Relaxed crystal structures

Sn2(PO4)Cl (Ama2), relaxed in r2SCAN+rVV10:
{"group": "Ama2", "cell": {"a": 13.109, "b": 8.878, "c": 4.759}, "sites": [["Sn", "8c", 0.1087, 0.1964, 0], ["P", "4b", 0.25, 0.3662, 0.4791], ["O", "4b", 0.25, 0.0414, 0.9804], ["O", "4b", 0.25, 0.3178, 0.1644], ["O", "8c", 0.1528, 0.3058, 0.6155], ["Cl", "4a", 0, 0, 0.5824]]}

SnPO4 (C2), relaxed in r2SCAN+rVV10:
{"group": "C2", "cell": {"a": 8.137, "b": 5.305, "c": 7.684, "beta": 98.35}, "sites": [["Sn", "2a", 0, 0, 0], ["Sn", "2b", 0, 0.1408, 0.5], ["P", "4c", 0.3874, 0.004, 0.2088], ["O", "4c", 0.2483, -0.006, 0.0533], ["O", "4c", 0.3362, -0.0342, 0.3904], ["O", "4c", 0.4852, 0.2504, 0.1991], ["O", "4c", 0.5074, -0.2237, 0.1901]]}

CoSn(BO3)2 (R-3), relaxed in r2SCAN+rVV10:
{"group": "R-3", "cell": {"a": 4.719, "c": 14.799}, "sites": [["Co", "3a", 0, 0, 0], ["Sn", "3b", 0, 0, 0.5], ["B", "6c", 0, 0, 0.2488], ["O", "18f", 0.29, -0.0033, 0.2487]]}

CrSn2NbO6 (R3), relaxed in r2SCAN+rVV10:
{"group": "R3", "cell": {"a": 5.087, "c": 20.685}, "sites": [["Sn", "3a", 0, 0, 0.11], ["Sn", "3a", 0, 0, 0.893], ["Cr", "3a", 0, 0, 0.3344], ["Nb", "3a", 0, 0, 0.6685], ["O", "9b", 0.3494, -0.002, 0.0541], ["O", "9b", 0.6495, -0.0004, 0.9486]]}

KMn2SnO6 (Ama2), relaxed in r2SCAN+rVV10:
{"group": "Ama2", "cell": {"a": 12.828, "b": 5.308, "c": 8.845}, "sites": [["Sn", "4a", 0, 0, 0], ["Mn", "4a", 0, 0, 0.3376], ["Mn", "4a", 0, 0, 0.6697], ["K", "4b", 0.25, 0.6939, 0.3241], ["O", "8c", 0.0763, 0.349, 0.0021], ["O", "8c", 0.0849, 0.3636, 0.3218], ["O", "8c", 0.0738, 0.3187, 0.6768]]}

CrSn2TaO6 (R3), relaxed in r2SCAN+rVV10:
{"group": "R3", "cell": {"a": 5.09, "c": 20.721}, "sites": [["Sn", "3a", 0, 0, 0.1085], ["Sn", "3a", 0, 0, 0.892], ["Cr", "3a", 0, 0, 0.3332], ["Ta", "3a", 0, 0, 0.6672], ["O", "9b", 0.3501, -0.0012, 0.0527], ["O", "9b", 0.6497, 0.0004, 0.9475]]}

CrSn2TaO6 (R3), relaxed in r2SCAN:
{"group": "R3", "cell": {"a": 5.108, "c": 21.849}, "sites": [["Sn", "3a", 0, 0, 0.1056], ["Sn", "3a", 0, 0, 0.9007], ["Cr", "3a", 0, 0, 0.3362], ["Ta", "3a", 0, 0, 0.67], ["O", "9b", 0.3508, -0.0004, 0.0529], ["O", "9b", 0.6493, 0.0005, 0.9533]]}

Sn2(PO4)I (Ama2), relaxed in r2SCAN+rVV10:
{"group": "Ama2", "cell": {"a": 15.323, "b": 8.932, "c": 4.741}, "sites": [["Sn", "8c", 0.1287, 0.1998, 0], ["P", "4b", 0.25, 0.3681, 0.4766], ["O", "4b", 0.25, 0.0418, 0.9868], ["O", "4b", 0.25, 0.3238, 0.1576], ["O", "8c", 0.1667, 0.3051, 0.6087], ["I", "4a", 0, 0, 0.5593]]}

Sn2VWO6 (P1), relaxed in r2SCAN+rVV10:
{"group": "P1", "cell": {"a": 4.901, "b": 4.891, "c": 7.708, "alpha": 88.99, "beta": 69.51, "gamma": 117.85}, "sites": [["Sn", "1a", 0.783, 0.8915, 0.3255], ["Sn", "1a", 0.2186, 0.0927, 0.6608], ["V", "1a", 0.3574, 0.6352, -0.0079], ["W", "1a", 0.6512, 0.3419, -0.0063], ["O", "1a", 0.2573, 0.9502, 0.1429], ["O", "1a", 0.9065, 0.2926, 0.1441], ["O", "1a", 0.5345, 0.5866, 0.1736], ["O", "1a", 0.7555, 0.0335, 0.8434], ["O", "1a", 0.096, 0.6814, 0.8415], ["O", "1a", 0.4723, 0.3936, 0.8122]]}
